Relaxed surfaces of In2IrLi (Fm-3m)

Miller indices refer to the conventional cell with roughly a = 6.4 Å. A slab's termination, or an adsorbate's site, needn't be the most stable one. Unless it was free, the lattice is the bulk crystal's, which may come from another functional.

A (111) slab (16 In, 8 Ir and 8 Li atoms), relaxed in r2SCAN+rVV10:
32
Lattice="4.563 0 0 0 7.9034 0 0 0 29.2428" pbc="T T F"
Li 0 2.675 7.202
In 2.282 1.187 8.074
In 0 5.379 8.063
Ir 2.282 3.896 9.03
Ir 0 0.032 9.148
In 2.282 6.54 9.859
In 0 2.659 9.987
Li 2.282 1.266 10.873
Li 0 5.314 10.911
In 2.282 3.95 11.778
In 0 0.001 11.853
Ir 0 2.648 12.793
Ir 2.282 6.571 12.761
In 2.282 1.309 13.668
In 0 5.275 13.69
Li 2.282 3.937 14.578
Li 0 0.015 14.665
In 0 2.643 15.575
In 2.282 6.58 15.553
Ir 2.282 1.303 16.45
Ir 0 5.284 16.481
In 2.282 3.951 17.39
In 0 0.002 17.465
Li 2.282 6.541 18.331
Li 0 2.685 18.37
In 2.282 1.293 19.255
In 0 5.315 19.384
Ir 2.282 3.919 20.094
Ir 0 0.055 20.213
In 0 2.764 21.168
In 2.282 6.476 21.18
Li 2.282 1.277 22.041

A (111) slab (8 In, 4 Ir and 4 Li atoms), relaxed in r2SCAN+rVV10 with the first 6 atoms held:
16
Lattice="4.563 0 0 -2.2815 3.9517 0 0 0 28.3113" pbc="T T F"
In 0 0 11.827
Ir 0 2.634 12.759
In 2.282 1.317 13.69
Li 0 0 14.621
In 0 2.634 15.553
Ir 2.282 1.317 16.484
Li 0 2.634 7.185
In 2.282 1.317 8.132
Ir 0 0 9.042
In 0 2.634 9.979
Li 2.282 1.317 10.925
In 0 0 17.403
Li 0 2.634 18.336
In 2.282 1.317 19.375
Ir 0 0 20.094
In 0 2.634 21.165

A (110) slab (14 In, 7 Ir and 7 Li atoms), relaxed in r2SCAN+rVV10:
28
Lattice="4.563 0 0 0 6.4531 0 0 0 28.0291" pbc="T T F"
Li 0 3.227 6.786
In 2.282 1.538 7.073
In 2.282 4.915 7.073
Ir 0 0 7.341
In 0 1.656 9.429
In 0 4.798 9.429
Li 2.282 0 9.46
Ir 2.282 3.227 9.508
Ir 0 0 11.724
In 2.282 1.608 11.738
Li 0 3.227 11.739
In 2.282 4.845 11.738
Li 2.282 0 14.015
In 0 1.611 14.015
Ir 2.282 3.227 14.015
In 0 4.842 14.015
Ir 0 0 16.305
In 2.282 1.608 16.291
Li 0 3.227 16.29
In 2.282 4.845 16.291
Ir 2.282 3.227 18.521
Li 2.282 0 18.569
In 0 1.656 18.6
In 0 4.798 18.6
Ir 0 0 20.688
In 2.282 1.538 20.956
In 2.282 4.915 20.956
Li 0 3.227 21.243

A (331) slab (28 In, 14 Ir and 14 Li atoms), relaxed in r2SCAN+rVV10:
56
Lattice="9.126 0 0 2.2815 9.9449 0 0 0 24.7031" pbc="T T F"
Li 4.565 3.056 7.254
In 2.202 1.445 7.622
In 6.922 1.434 7.62
Li 6.851 6.438 7.691
Li 2.273 6.678 7.825
Ir 4.566 0.007 8.148
In 4.617 8.329 8.225
Ir 2.28 9.819 8.189
In 9.075 8.298 8.261
In 9.138 5.122 8.794
In 4.555 5.301 8.942
Ir 6.8 3.673 9.337
Ir 2.332 3.671 9.355
In 9.126 2.153 9.657
In 4.567 2.088 9.835
Li 2.239 0.421 10.217
Li 6.891 0.399 10.22
In 6.838 8.808 10.548
In 2.289 8.777 10.589
In 2.255 5.783 11.071
In 6.875 5.793 11.051
Ir 4.57 7.301 11.062
Ir 9.123 7.338 11.089
Li 4.567 4.326 11.568
Li 9.122 4.276 11.574
In 2.276 2.622 11.894
In 6.848 2.61 11.877
Ir 9.129 1.068 12.295
Ir 4.56 1.025 12.408
In 4.569 9.417 12.809
In 9.123 9.428 12.826
Li 2.277 7.712 13.135
Li 6.848 7.763 13.13
Ir 2.275 4.738 13.641
Ir 6.848 4.701 13.614
In 4.589 6.255 13.632
In 9.096 6.245 13.652
In 4.556 3.261 14.114
In 9.132 3.23 14.155
Li 2.324 1.673 14.486
Li 6.799 1.695 14.483
In 9.122 0.006 14.868
In 6.845 9.886 15.046
Ir 4.513 8.368 15.348
Ir 9.171 8.365 15.366
In 2.29 6.738 15.761
In 6.832 6.917 15.909
In 6.896 3.741 16.442
Ir 4.565 2.22 16.514
In 2.228 3.71 16.478
Ir 9.123 2.086 16.555
Li 4.571 5.36 16.879
Li 9.12 5.601 17.012
In 2.361 0.649 17.081
In 6.767 0.659 17.083
Li 2.28 8.983 17.449

A (210) slab (16 In, 8 Ir and 8 Li atoms), relaxed in r2SCAN+rVV10:
32
Lattice="6.4531 0 0 -3.2265 7.2148 0 0 0 25.8836" pbc="T T F"
Li -1.578 6.02 7.195
In 1.903 5.927 7.316
Ir 0.094 4.26 8.257
In 1.692 2.144 8.455
In 4.818 2.201 8.49
Ir 0.002 0.071 9.249
Li 0.015 7.105 9.226
In -1.726 5.065 10.003
In 1.683 5.056 10.225
Li 0.011 2.894 10.701
Ir 3.215 2.843 10.831
In 1.612 0.677 11.418
In 4.855 0.696 11.427
Ir -0.018 5.798 12.308
Li 3.269 5.796 12.382
In -1.594 3.613 12.91
In 1.594 3.602 12.973
Li 3.184 1.419 13.501
Ir 0.018 1.417 13.575
In -1.612 6.538 14.466
In 1.598 6.518 14.456
Ir 3.238 4.372 15.052
Li -0.011 4.321 15.182
In 4.77 2.159 15.658
In 1.726 2.15 15.881
Ir -0.002 7.144 16.634
Li -0.015 0.11 16.658
In 1.635 5.013 17.394
In -1.692 5.07 17.428
Ir -0.094 2.955 17.627
In 4.55 1.288 18.568
Li 1.578 1.195 18.689
